Relaxed point defects in KLiSi2Ge4P6 (Pm)

Each is one defect in a periodic cell, named by the atoms that it adds and removes. Nearby atoms may have rearranged, and its site needn't be the most stable one. Unless it was free, the lattice is the bulk crystal's, which may come from another functional.

One P vacancy (Ge16K4Li4P23Si8, charge -2, atomic moments summing to 0.5 μB), relaxed in r2SCAN:
55
Lattice="8.5643 -7.2067 -0.0017 -8.5643 -7.2067 0.0017 7.1597 0 -10.47" pbc="T T T"
Si 5.774 -10.867 -9.922
Si 14.34 -7.151 -9.925
Si 5.61 -7.191 -9.624
Si 5.608 -3.618 -9.623
K 1.92 -9.024 -9.372
K 10.484 -8.994 -9.373
K 1.948 -5.405 -9.335
K 10.427 -5.404 -9.295
P 7.801 -10.76 -8.907
P -0.763 -7.259 -8.906
P 7.71 -7.194 -8.844
P 7.709 -3.617 -8.842
P 4.311 -10.85 -8.162
P 12.875 -7.166 -8.166
P 4.188 -7.207 -7.883
P 4.187 -3.603 -7.881
Ge -1.207 -5.407 -7.498
Ge -1.232 -8.997 -7.38
Ge 7.331 -9.02 -7.384
Ge 7.296 -5.406 -7.348
Ge 4.959 -12.612 -6.735
Ge 4.933 -9.101 -6.646
Ge 4.934 -1.707 -6.648
Ge 4.936 -5.406 -6.513
P 0.742 -5.405 -6.172
P 0.706 -9.069 -6.06
P 9.266 -8.947 -6.061
P 9.218 -5.405 -6.016
Si 0.475 -7.204 -4.808
Si 0.475 -3.607 -4.808
Si 0.336 -10.841 -4.63
Si 8.9 -7.174 -4.631
Li 4.435 -10.862 -4.509
Li -4.128 -7.154 -4.508
Li 4.638 -7.266 -4.416
Li 4.638 -3.543 -4.418
P -1.463 -7.16 -3.622
P -1.463 -3.651 -3.622
P -1.541 -10.856 -3.417
P 2.238 -7.222 -3.442
P 7.023 -7.158 -3.418
P 2.239 -3.588 -3.444
P 2.121 -10.862 -3.277
P 10.685 -7.155 -3.279
Ge -0.777 -8.971 -2.288
Ge 7.785 -9.046 -2.291
Ge -0.679 -5.405 -2.256
Ge 1.717 -8.969 -1.885
Ge 1.846 -5.404 -1.945
Ge 1.715 -1.842 -1.888
Ge 1.661 -12.612 -1.701
Ge -0.981 -12.613 -1.465
P 6.395 -9.065 -0.408
P -2.168 -8.951 -0.406
P -2.152 -5.405 -0.4

One interstitial K atom (Ge16K5Li4P24Si8, charge +1), relaxed in r2SCAN:
57
Lattice="8.5643 -7.2067 -0.0017 -8.5643 -7.2067 0.0017 7.1597 0 -10.47" pbc="T T T"
Si 5.64 -10.817 -9.59
Si 5.64 -7.196 -9.591
Si 14.21 -7.202 -9.577
Si 5.644 -3.608 -9.573
K 1.947 -9.013 -9.275
K 10.524 -9.005 -9.325
K 1.964 -5.409 -9.332
K 10.526 -5.4 -9.333
P 7.761 -10.792 -8.851
P -0.792 -7.202 -8.86
P 7.77 -3.607 -8.86
P 7.758 -7.217 -8.845
P 12.794 -7.212 -7.853
P 4.277 -10.818 -7.819
P 4.274 -7.199 -7.824
P 4.226 -3.598 -7.849
Ge -1.23 -9.007 -7.389
Ge -1.167 -5.399 -7.387
Ge 7.387 -5.403 -7.379
Ge 7.402 -9.007 -7.329
Ge 5.068 -12.655 -6.5
Ge 5.047 -9.008 -6.454
Ge 5.048 -5.371 -6.491
Ge 4.986 -1.801 -6.496
P 9.402 -9.005 -6.086
P 0.666 -8.996 -6
P 0.75 -5.442 -6.032
P 9.313 -5.362 -6.034
Li 3.03 -11.111 -5.65
Li 2.962 -7.067 -5.69
Si 0.342 -10.804 -4.665
Si 0.326 -7.197 -4.658
Si 9.163 -7.211 -4.704
Si 0.597 -3.591 -4.702
Li -3.939 -7.114 -4.377
Li 4.628 -3.73 -4.364
P 7.26 -7.219 -3.517
P -1.309 -3.579 -3.517
P -1.535 -10.839 -3.448
P -1.548 -7.166 -3.439
P 2.36 -3.625 -3.35
P 2.119 -10.797 -3.34
P -6.202 -7.177 -3.349
P 2.11 -7.205 -3.342
K 4.709 -8.99 -3.057
Ge -0.803 -9.003 -2.165
Ge -0.656 -5.375 -2.153
Ge 7.916 -5.42 -2.158
Ge -0.497 -1.797 -2.167
Ge 2.001 -1.799 -1.857
Ge 1.854 -12.611 -1.834
Ge 1.668 -9 -1.821
Ge 1.845 -5.393 -1.833
P 6.518 -9.008 -0.363
P -2.213 -9.007 -0.3
P -2.159 -5.39 -0.343
P 6.413 -5.417 -0.348

One interstitial Ge atom (Ge17K4Li4P24Si8, charge +2), loosely relaxed in r2SCAN:
57
Lattice="8.5643 -7.2067 -0.0017 -8.5643 -7.2067 0.0017 7.1597 0 -10.47" pbc="T T T"
Si 5.647 -10.812 -9.563
Si 5.644 -7.207 -9.561
Si 14.188 -7.212 -9.563
Si 5.624 -3.6 -9.564
K 10.585 -9.008 -9.412
K 1.962 -5.442 -9.357
K 10.527 -5.369 -9.359
K 1.969 -9.008 -9.222
P 7.792 -10.831 -8.897
P -0.8 -7.229 -8.874
P 7.79 -7.186 -8.9
P 7.765 -3.584 -8.878
P 12.782 -7.199 -7.827
P 4.219 -3.611 -7.827
P 4.333 -10.812 -7.718
P 4.331 -7.207 -7.717
Ge -1.237 -9.011 -7.373
Ge 7.543 -9.008 -7.434
Ge -1.146 -5.425 -7.408
Ge 7.417 -5.386 -7.412
Ge 5.128 -12.689 -6.455
Ge 5.275 -9.009 -6.502
Ge 5.128 -5.329 -6.457
Ge 4.972 -1.802 -6.484
P 9.461 -9.01 -6.112
P 0.678 -9.009 -6.005
P 0.737 -5.438 -6.02
P 9.299 -5.375 -6.023
Li 2.983 -11.208 -5.653
Li 2.996 -6.798 -5.638
Si 9.136 -7.238 -4.736
Si 0.572 -3.576 -4.734
Si 0.354 -10.803 -4.649
Si 0.356 -7.216 -4.647
Li -3.959 -7.161 -4.341
Li 4.606 -3.651 -4.343
Ge 5.27 -9.008 -3.821
P -1.545 -10.803 -3.453
P 7.228 -7.312 -3.493
P -1.546 -7.215 -3.453
P -1.337 -3.5 -3.493
P 2.302 -14.399 -3.354
P 2.303 -3.623 -3.353
P 2.161 -10.811 -3.348
P 2.162 -7.208 -3.344
Ge -0.76 -5.406 -2.165
Ge 7.803 -5.405 -2.167
Ge -0.739 -9.009 -2.128
Ge -0.477 -1.804 -2.056
Ge 1.761 -12.626 -1.849
Ge 1.779 -9.011 -1.84
Ge 1.762 -5.393 -1.844
Ge 2.025 -1.803 -1.841
P 6.456 -9.009 -0.358
P -2.2 -9.009 -0.281
P -2.204 -5.403 -0.308
P 6.361 -5.41 -0.308

One interstitial Ge atom (Ge17K4Li4P24Si8, charge +4), loosely relaxed in r2SCAN:
57
Lattice="8.5643 -7.2067 -0.0017 -8.5643 -7.2067 0.0017 7.1597 0 -10.47" pbc="T T T"
Si 14.143 -7.205 -9.653
Si 5.522 -10.812 -9.63
Si 5.523 -7.208 -9.634
Si 5.579 -3.606 -9.647
K 1.911 -9.008 -9.466
K 10.444 -5.518 -9.382
K 1.88 -5.293 -9.378
K 10.47 -9.009 -9.334
P -0.829 -7.131 -9.02
P 7.737 -3.678 -9.018
P 7.622 -10.785 -8.853
P 7.623 -7.233 -8.858
P 4.063 -10.9 -7.895
P 12.784 -7.218 -7.862
P 4.066 -7.117 -7.898
P 4.218 -3.591 -7.857
Ge -1.15 -9.006 -7.654
Ge 7.332 -9.007 -7.353
Ge -1.27 -5.415 -7.42
Ge 7.295 -5.399 -7.422
Ge 4.846 -9.009 -6.804
Ge 5.09 -1.8 -6.606
Ge 4.965 -12.632 -6.506
Ge 4.966 -5.385 -6.508
P 9.27 -9.009 -6.102
P 0.703 -5.41 -6.143
P 9.268 -5.399 -6.147
P 0.634 -9.009 -6.046
Ge 2.942 -9.007 -5.055
Si 0.283 -10.871 -4.789
Si 9.029 -7.195 -4.771
Si 0.281 -7.147 -4.789
Si 0.465 -3.615 -4.767
Li -4.01 -7.44 -4.494
Li 4.554 -3.369 -4.498
Li 4.749 -11.706 -3.921
Li 4.761 -6.308 -3.925
P -1.548 -10.838 -3.513
P 2.116 -10.697 -3.494
P 2.113 -7.32 -3.492
P -1.55 -7.181 -3.514
P 7.146 -7.203 -3.53
P -1.42 -3.606 -3.527
P 10.827 -7.238 -3.445
P 2.264 -3.574 -3.443
Ge -0.811 -9.008 -2.206
Ge 7.868 -9.007 -2.196
Ge -0.657 -5.41 -2.211
Ge 7.91 -5.402 -2.212
Ge 1.939 -12.652 -1.952
Ge 1.937 -5.367 -1.953
Ge 1.805 -1.803 -1.886
Ge 1.686 -9.01 -1.833
P -2.28 -9.011 -0.381
P 6.343 -9.011 -0.407
P -2.188 -5.404 -0.42
P 6.377 -5.405 -0.423

One interstitial Ge atom (Ge17K4Li4P24Si8, charge -2), loosely relaxed in r2SCAN:
57
Lattice="8.5643 -7.2067 -0.0017 -8.5643 -7.2067 0.0017 7.1597 0 -10.47" pbc="T T T"
Si 5.537 -10.739 -9.612
Si 14.1 -7.281 -9.615
Si 5.584 -7.181 -9.609
Si 5.582 -3.629 -9.609
K 1.905 -9.028 -9.412
K 10.469 -8.992 -9.41
K 1.864 -5.407 -9.323
K 10.444 -5.405 -9.292
P 7.666 -10.782 -8.875
P -0.9 -7.234 -8.876
P 7.705 -7.203 -8.861
P 7.702 -3.607 -8.863
P 4.154 -10.763 -7.846
P 12.721 -7.257 -7.847
P 4.181 -7.193 -7.845
P 4.179 -3.618 -7.844
Ge -1.253 -9.024 -7.354
Ge 7.311 -8.992 -7.353
Ge -1.292 -5.405 -7.424
Ge 7.33 -5.405 -7.358
Ge 4.924 -12.613 -6.565
Ge 4.937 -8.963 -6.465
Ge 4.947 -5.406 -6.46
Ge 4.94 -1.849 -6.464
P 0.766 -8.975 -6.149
P 9.33 -9.043 -6.148
P 0.661 -5.405 -6.12
P 9.351 -5.406 -6.142
Si 0.601 -10.785 -4.796
Si 0.431 -7.203 -4.76
Si 9.163 -7.232 -4.796
Si 0.431 -3.609 -4.758
Li 4.64 -10.755 -4.464
Li -3.925 -7.261 -4.462
Li 4.702 -6.868 -3.765
Li 4.705 -3.915 -3.771
P -1.295 -10.834 -3.597
P -1.514 -7.261 -3.591
P 7.266 -7.185 -3.598
P -1.514 -3.553 -3.59
P 2.371 -10.758 -3.449
P 2.189 -7.164 -3.391
P 2.19 -3.649 -3.39
P 2.37 -0.054 -3.449
Ge -0.477 -12.613 -2.285
Ge -0.752 -5.407 -2.271
Ge -0.682 -9.013 -2.231
Ge 7.882 -9.007 -2.234
Ge 1.991 -12.612 -1.991
Ge 1.838 -8.991 -1.923
Ge 1.837 -1.821 -1.924
Ge 1.797 -5.408 -1.787
P 4.553 -5.384 -1.732
Ge 6.452 -5.405 -0.529
P 6.367 -9.071 -0.402
P -2.195 -8.948 -0.398
P -2.228 -5.406 -0.376

One interstitial Ge atom (Ge17K4Li4P24Si8, charge -4), loosely relaxed in r2SCAN:
57
Lattice="8.5643 -7.2067 -0.0017 -8.5643 -7.2067 0.0017 7.1597 0 -10.47" pbc="T T T"
Si 14.251 -7.275 -9.783
Si 5.679 -7.136 -9.775
Si 5.372 -3.603 -9.752
Si 5.601 -10.808 -9.615
K 1.87 -8.997 -9.3
K 10.405 -9.021 -9.269
K 1.84 -5.389 -9.273
K 10.434 -5.414 -9.299
P 7.558 -3.602 -9.049
P 7.734 -7.292 -8.853
P 7.691 -10.809 -8.787
P -0.827 -7.116 -8.849
P 4.242 -7.221 -7.999
P 12.813 -7.189 -8.004
P 4.173 -10.809 -7.869
P 4.115 -3.604 -7.872
Ge -1.267 -9.006 -7.5
Ge 7.298 -5.404 -7.5
Ge 7.343 -8.994 -7.298
Ge -1.217 -5.416 -7.293
Ge 4.946 -5.441 -6.611
Ge 4.947 -1.765 -6.614
Ge 4.924 -12.64 -6.549
Ge 4.922 -8.978 -6.549
P 0.656 -9.024 -6.118
P 9.222 -5.395 -6.119
P 9.354 -9.034 -6.029
P 0.796 -5.382 -6.026
Si 0.343 -10.813 -4.779
Si 0.478 -7.205 -4.737
Si 9.039 -7.212 -4.738
Si 0.588 -3.605 -4.645
Li 4.557 -3.607 -4.484
Li 4.595 -7.254 -4.416
Li -3.972 -7.18 -4.42
Li 4.644 -10.841 -4.122
P -1.58 -10.809 -3.581
P -1.455 -7.188 -3.555
P 7.107 -7.228 -3.554
P -1.384 -3.605 -3.576
P 2.178 -10.818 -3.518
P 2.247 -7.229 -3.369
P 10.805 -7.191 -3.367
P 2.33 -3.606 -3.268
Ge -0.722 -9.037 -2.237
Ge 7.793 -9.004 -2.158
Ge -0.765 -5.412 -2.161
Ge 7.833 -5.377 -2.242
Ge 1.839 -12.54 -1.892
Ge 1.863 -9.093 -1.894
Ge 1.777 -5.46 -1.823
Ge 1.771 -1.754 -1.821
Ge 4.444 -10.811 -1.451
P 6.023 -9.147 -0.591
P -2.525 -5.28 -0.581
P -2.174 -9.015 -0.374
P 6.391 -5.393 -0.375

One interstitial Ge atom (Ge17K4Li4P24Si8, charge +1, atomic moments summing to 0.5 μB), loosely relaxed in r2SCAN:
57
Lattice="8.5643 -7.2067 -0.0017 -8.5643 -7.2067 0.0017 7.1597 0 -10.47" pbc="T T T"
Si 5.654 -10.826 -9.574
Si 5.653 -7.192 -9.573
Si 14.19 -7.211 -9.563
Si 5.628 -3.601 -9.562
K 10.579 -9.01 -9.405
K 1.971 -5.436 -9.353
K 10.536 -5.373 -9.355
K 1.967 -9.008 -9.241
P 7.795 -10.833 -8.889
P -0.801 -7.226 -8.862
P 7.794 -7.186 -8.89
P 7.765 -3.586 -8.862
P 4.324 -10.823 -7.751
P 4.322 -7.194 -7.752
P 12.787 -7.198 -7.825
P 4.223 -3.613 -7.823
Ge -1.236 -9.008 -7.364
Ge 7.512 -9.01 -7.427
Ge -1.145 -5.422 -7.395
Ge 7.419 -5.391 -7.396
Ge 5.118 -12.679 -6.455
Ge 5.225 -9.007 -6.524
Ge 5.118 -5.339 -6.456
Ge 4.972 -1.802 -6.479
P 9.433 -9.01 -6.103
P 0.673 -9.01 -5.995
P 0.736 -5.438 -6.006
P 9.299 -5.374 -6.008
Li 2.992 -11.177 -5.657
Li 3.001 -6.829 -5.647
Si 9.103 -7.24 -4.718
Si 0.538 -3.573 -4.716
Si 0.351 -10.803 -4.635
Si 0.352 -7.216 -4.636
Li -3.96 -7.149 -4.319
Li 4.605 -3.663 -4.321
Ge 5.326 -9.007 -3.94
P 7.179 -7.282 -3.513
P -1.387 -3.529 -3.512
P -1.532 -10.808 -3.419
P 2.172 -10.816 -3.359
P -1.532 -7.212 -3.42
P 2.172 -7.204 -3.357
P 2.283 -14.405 -3.344
P 2.284 -3.616 -3.344
Ge -0.705 -5.412 -2.158
Ge 7.86 -5.4 -2.159
Ge -0.71 -9.009 -2.127
Ge -0.548 -1.803 -2.107
Ge 1.81 -9.011 -1.861
Ge 1.809 -12.608 -1.835
Ge 1.809 -5.412 -1.834
Ge 1.952 -1.804 -1.835
P -2.177 -9.009 -0.283
P 6.447 -9.009 -0.348
P -2.177 -5.401 -0.314
P 6.388 -5.411 -0.315

One interstitial Ge atom (Ge17K4Li4P24Si8, charge +3, atomic moments summing to 0.6 μB), relaxed in r2SCAN:
57
Lattice="8.5643 -7.2067 -0.0017 -8.5643 -7.2067 0.0017 7.1597 0 -10.47" pbc="T T T"
Si 14.118 -7.201 -9.65
Si 5.537 -10.809 -9.632
Si 5.535 -7.209 -9.632
Si 5.555 -3.61 -9.646
K 1.895 -9.009 -9.417
K 10.469 -9.009 -9.375
K 1.883 -5.362 -9.365
K 10.446 -5.449 -9.367
P -0.867 -7.162 -8.984
P 7.699 -3.649 -8.983
P 7.656 -10.81 -8.892
P 7.654 -7.209 -8.892
P 4.116 -10.856 -7.873
P 4.117 -7.162 -7.873
P 12.733 -7.201 -7.879
P 4.17 -3.61 -7.874
Ge 7.316 -1.802 -7.586
Ge 7.391 -9.01 -7.407
Ge -1.273 -5.412 -7.422
Ge 7.294 -5.4 -7.423
Ge 4.972 -9.009 -6.715
Ge 4.993 -1.801 -6.612
Ge 4.954 -12.631 -6.521
Ge 4.957 -5.389 -6.519
P 9.269 -5.406 -6.151
P 0.608 -9.009 -6.093
P 9.309 -9.009 -6.108
P 0.703 -5.404 -6.15
Ge 2.964 -9.008 -5.068
Si 0.331 -10.858 -4.799
Si 0.33 -7.159 -4.8
Si 9.032 -7.198 -4.773
Si 0.469 -3.613 -4.771
Li -4.013 -7.427 -4.484
Li 4.551 -3.383 -4.487
Li 4.722 -11.649 -3.959
Li 4.726 -6.367 -3.958
P -1.515 -10.826 -3.529
P 2.166 -10.746 -3.489
P 2.166 -7.272 -3.49
P -1.516 -7.187 -3.531
P 7.139 -7.204 -3.537
P -1.425 -3.605 -3.537
P 10.813 -7.225 -3.42
P 2.251 -3.586 -3.419
Ge -0.77 -9.005 -2.214
Ge 7.861 -9.008 -2.2
Ge -0.679 -5.407 -2.207
Ge 7.886 -5.401 -2.208
Ge 1.875 -12.647 -1.917
Ge 1.737 -9.008 -1.871
Ge 1.875 -5.371 -1.918
Ge 1.799 -1.803 -1.874
P -2.254 -9.009 -0.391
P 6.334 -9.01 -0.41
P -2.215 -5.41 -0.42
P 6.349 -5.4 -0.422

One interstitial Ge atom (Ge17K4Li4P24Si8, charge -1, atomic moments summing to 0.5 μB), relaxed in r2SCAN:
57
Lattice="8.5643 -7.2067 -0.0017 -8.5643 -7.2067 0.0017 7.1597 0 -10.47" pbc="T T T"
Si 5.509 -10.726 -9.595
Si 14.07 -7.295 -9.598
Si 5.578 -7.191 -9.584
Si 5.575 -3.623 -9.585
K 1.896 -9.004 -9.392
K 10.459 -9.017 -9.389
K 1.865 -5.408 -9.327
K 10.434 -5.405 -9.283
P 7.646 -10.79 -8.891
P -0.921 -7.229 -8.89
P 7.698 -7.199 -8.856
P 7.696 -3.612 -8.858
P 4.137 -10.761 -7.826
P 12.699 -7.259 -7.827
P 4.177 -7.198 -7.818
P 4.175 -3.616 -7.818
Ge -1.263 -9.019 -7.366
Ge 7.302 -9.001 -7.368
Ge -1.306 -5.406 -7.432
Ge 7.322 -5.405 -7.351
Ge 4.915 -12.614 -6.552
Ge 4.942 -8.974 -6.446
Ge 4.951 -5.407 -6.449
Ge 4.942 -1.839 -6.449
P 0.752 -8.981 -6.161
P 9.317 -9.036 -6.161
P 0.664 -5.406 -6.147
P 9.338 -5.405 -6.134
Si 0.585 -10.784 -4.793
Si 0.444 -7.205 -4.791
Si 9.146 -7.232 -4.795
Si 0.444 -3.607 -4.791
Li 4.66 -10.775 -4.405
Li -3.904 -7.24 -4.404
Li 4.712 -3.868 -3.865
Li 4.71 -6.9 -3.85
P -1.316 -10.806 -3.599
P 7.246 -7.211 -3.599
P -1.445 -7.222 -3.535
P 2.232 -7.218 -3.471
P -1.446 -3.592 -3.537
P 2.232 -3.598 -3.472
P 2.344 -10.778 -3.431
P 2.342 -0.036 -3.433
Ge -0.551 -12.612 -2.292
Ge -0.661 -9.014 -2.203
Ge 7.902 -9.007 -2.208
Ge -0.696 -5.406 -2.187
Ge 1.93 -12.614 -1.964
Ge 1.91 -5.408 -1.973
Ge 1.861 -8.99 -1.924
Ge 1.86 -1.824 -1.926
P 4.564 -5.371 -1.82
Ge 6.413 -5.407 -0.486
P 6.359 -9.078 -0.398
P -2.204 -8.943 -0.394
P -2.204 -5.408 -0.353

One interstitial Si atom (Ge16K4Li4P24Si9, charge +2), relaxed in r2SCAN:
57
Lattice="8.5643 -7.2067 -0.0017 -8.5643 -7.2067 0.0017 7.1597 0 -10.47" pbc="T T T"
Si 5.612 -10.805 -9.725
Si 5.564 -3.598 -9.656
Si 5.55 -7.2 -9.597
Si 14.124 -7.202 -9.594
K 1.901 -8.956 -9.471
K 10.46 -5.464 -9.45
K 10.452 -9.023 -9.358
K 1.888 -5.371 -9.366
P 7.717 -3.604 -8.991
P 7.686 -10.802 -8.885
P -0.872 -7.166 -8.891
P 7.679 -7.239 -8.89
P 4.148 -10.81 -8.001
P 4.184 -3.595 -7.881
P 4.138 -7.189 -7.842
P 12.718 -7.216 -7.834
Ge -1.239 -9.026 -7.492
Ge 7.31 -5.382 -7.485
Ge 7.291 -9.02 -7.384
Ge -1.265 -5.382 -7.385
Ge 4.907 -12.561 -6.561
Ge 4.889 -9.048 -6.567
Ge 4.975 -5.379 -6.546
Ge 4.994 -1.821 -6.544
P 0.651 -9.077 -6.053
P 9.272 -9.01 -6.138
P 0.718 -5.391 -6.138
P 9.208 -5.323 -6.062
Si 2.652 -10.764 -5.915
Si 0.498 -7.167 -4.759
Si 9.054 -7.229 -4.768
Si 0.481 -3.599 -4.761
Si 0.208 -10.808 -4.664
Li -3.95 -7.318 -4.404
Li 4.618 -7.079 -4.383
Li 4.527 -3.596 -4.423
Li 4.73 -10.861 -4.178
P -1.442 -7.186 -3.595
P 7.119 -7.214 -3.595
P -1.415 -3.597 -3.52
P -1.602 -10.804 -3.41
P 2.109 -10.795 -3.447
P 2.264 -7.186 -3.419
P 10.825 -7.212 -3.433
P 2.232 -3.596 -3.396
Ge -0.717 -8.957 -2.212
Ge 7.866 -8.984 -2.209
Ge -0.694 -5.416 -2.207
Ge 7.85 -5.445 -2.214
Ge 1.803 -12.639 -1.924
Ge 1.796 -8.966 -1.913
Ge 1.809 -5.402 -1.899
Ge 1.804 -1.786 -1.907
P -2.204 -8.981 -0.402
P 6.345 -8.984 -0.4
P -2.222 -5.415 -0.402
P 6.364 -5.424 -0.401

One interstitial Si atom (Ge16K4Li4P24Si9, charge +4), loosely relaxed in r2SCAN:
57
Lattice="8.5643 -7.2067 -0.0017 -8.5643 -7.2067 0.0017 7.1597 0 -10.47" pbc="T T T"
Si 14.142 -7.205 -9.655
Si 5.578 -3.607 -9.65
Si 5.507 -10.804 -9.615
Si 5.507 -7.213 -9.62
K 1.921 -9.008 -9.483
K 10.435 -5.539 -9.379
K 1.87 -5.271 -9.375
K 10.44 -9.009 -9.31
P -0.827 -7.123 -9.029
P 7.738 -3.688 -9.029
P 7.593 -10.764 -8.815
P 7.593 -7.256 -8.821
P 4.035 -10.901 -7.891
P 12.784 -7.226 -7.864
P 4.038 -7.114 -7.894
P 4.22 -3.584 -7.86
Ge -1.143 -9.008 -7.674
Ge -1.286 -5.416 -7.414
Ge 7.281 -5.399 -7.418
Ge 7.252 -9.007 -7.292
Ge 4.735 -9.007 -6.73
Ge 5.102 -1.801 -6.604
Ge 4.942 -12.636 -6.51
Ge 4.948 -5.382 -6.51
P 0.696 -5.4 -6.15
P 9.263 -5.411 -6.153
P 0.661 -9.009 -6.054
P 9.236 -9.009 -6.098
Si 2.839 -9.007 -5.05
Si 0.306 -10.877 -4.801
Si 9.029 -7.199 -4.764
Si 0.304 -7.142 -4.801
Si 0.463 -3.612 -4.761
Li -3.986 -7.437 -4.475
Li 4.578 -3.376 -4.48
Li 4.768 -11.673 -3.956
Li 4.778 -6.346 -3.962
P 2.187 -10.684 -3.57
P 2.185 -7.333 -3.569
P -1.511 -10.828 -3.508
P -1.513 -7.187 -3.509
P 7.153 -7.194 -3.518
P -1.413 -3.616 -3.514
P 10.833 -7.242 -3.444
P 2.27 -3.567 -3.443
Ge -0.641 -12.603 -2.198
Ge -0.766 -9.007 -2.197
Ge 7.865 -9.008 -2.192
Ge -0.642 -5.413 -2.197
Ge 1.957 -12.645 -1.967
Ge 1.955 -5.372 -1.97
Ge 1.752 -9.009 -1.885
Ge 1.798 -1.803 -1.876
P -2.267 -9.01 -0.391
P 6.339 -9.01 -0.407
P -2.188 -5.409 -0.417
P 6.378 -5.399 -0.419

One interstitial Si atom (Ge16K4Li4P24Si9, charge -2), relaxed in r2SCAN:
57
Lattice="8.5643 -7.2067 -0.0017 -8.5643 -7.2067 0.0017 7.1597 0 -10.47" pbc="T T T"
Si 14.107 -7.247 -9.651
Si 5.544 -10.769 -9.646
Si 5.579 -7.183 -9.607
Si 5.578 -3.626 -9.608
K 1.906 -9.035 -9.411
K 10.471 -8.983 -9.412
K 1.869 -5.405 -9.329
K 10.416 -5.404 -9.271
P 7.672 -10.788 -8.891
P -0.894 -7.229 -8.89
P 7.698 -7.202 -8.859
P 7.697 -3.607 -8.859
P 4.162 -10.777 -7.873
P 12.728 -7.242 -7.876
P 4.176 -7.194 -7.842
P 4.175 -3.616 -7.843
Ge -1.255 -9.014 -7.365
Ge 7.311 -9.003 -7.367
Ge -1.285 -5.405 -7.434
Ge 7.325 -5.405 -7.352
Ge 4.926 -12.613 -6.576
Ge 4.938 -8.982 -6.488
Ge 4.944 -5.405 -6.455
Ge 4.938 -1.83 -6.486
P 9.324 -9.038 -6.15
P 0.759 -8.979 -6.149
P 0.665 -5.404 -6.122
P 9.349 -5.406 -6.14
Si 0.595 -10.789 -4.792
Si 0.435 -7.203 -4.763
Si 9.158 -7.229 -4.793
Si 0.435 -3.607 -4.763
Li 4.639 -10.76 -4.471
Li -3.925 -7.255 -4.469
Li 4.711 -6.855 -3.712
Li 4.711 -3.948 -3.711
P -1.293 -10.841 -3.581
P -1.509 -7.256 -3.592
P 7.271 -7.177 -3.581
P -1.51 -3.556 -3.592
P 2.37 -10.756 -3.452
P 2.369 -0.053 -3.452
P 2.187 -7.162 -3.389
P 2.188 -3.649 -3.389
Ge -0.769 -5.406 -2.272
Ge -0.468 -12.612 -2.249
Ge -0.683 -9.011 -2.229
Ge 7.881 -9.008 -2.231
Ge 2.003 -12.611 -1.99
Ge 1.836 -8.992 -1.923
Ge 1.835 -1.818 -1.926
Ge 1.752 -5.406 -1.804
P 4.6 -5.402 -1.64
Si 6.458 -5.403 -0.55
P 6.366 -9.065 -0.405
P -2.196 -8.952 -0.402
P -2.234 -5.405 -0.378

One interstitial Si atom (Ge16K4Li4P24Si9, charge -4), loosely relaxed in r2SCAN:
57
Lattice="8.5643 -7.2067 -0.0017 -8.5643 -7.2067 0.0017 7.1597 0 -10.47" pbc="T T T"
Si 5.581 -10.684 -9.67
Si 5.58 -7.126 -9.729
Si 5.575 -3.554 -9.69
Si 14.107 -7.17 -9.584
K 1.668 -5.295 -9.381
K 1.845 -8.987 -9.343
K 10.426 -8.881 -9.345
K 10.421 -5.337 -9.258
P 7.714 -10.535 -9.161
P -0.888 -7.281 -9.006
P 7.66 -7.185 -8.923
P 7.665 -3.53 -8.889
P 4.039 -7.008 -8.146
P 4.082 -3.618 -8.043
P 4.201 -10.685 -7.867
P 12.702 -7.162 -7.803
Ge 7.223 -5.373 -7.523
Ge 7.261 -12.554 -7.425
Ge 7.155 -9.104 -7.39
Ge -1.365 -8.889 -7.401
Ge 4.845 -5.37 -6.691
Ge 4.759 -8.735 -6.62
Ge 4.846 -1.855 -6.573
Si 5.654 -11.148 -6.192
P 0.621 -8.965 -6.153
P 9.165 -8.97 -6.174
P 0.739 -5.364 -6.178
P 9.154 -5.374 -6.159
Ge -3.121 -6.434 -5.917
Si 0.465 -3.585 -4.859
Si 0.42 -10.785 -4.835
Si 8.989 -7.175 -4.831
Si 0.504 -7.134 -4.844
Li 4.647 -7.195 -4.484
Li 4.608 -3.739 -4.539
Li 4.635 -11.353 -3.971
Li -3.969 -7.795 -4.013
P -1.432 -10.757 -3.528
P 2.214 -10.811 -3.481
P 2.315 -7.193 -3.504
P 7.126 -7.191 -3.543
P -1.3 -7.148 -3.483
P -1.353 -3.615 -3.499
P 2.277 -3.539 -3.501
P 10.753 -7.17 -3.44
Ge -0.582 -8.963 -2.192
Ge 7.908 -8.991 -2.201
Ge -0.466 -5.362 -2.184
Ge 7.845 -5.376 -2.198
Ge 1.941 -8.993 -1.958
Ge 2.043 -5.37 -1.978
Ge 1.787 -12.576 -1.938
Ge 1.851 -1.773 -1.929
P -2.225 -8.922 -0.498
P -2.093 -5.331 -0.514
P 6.343 -8.944 -0.423
P 6.363 -5.348 -0.354
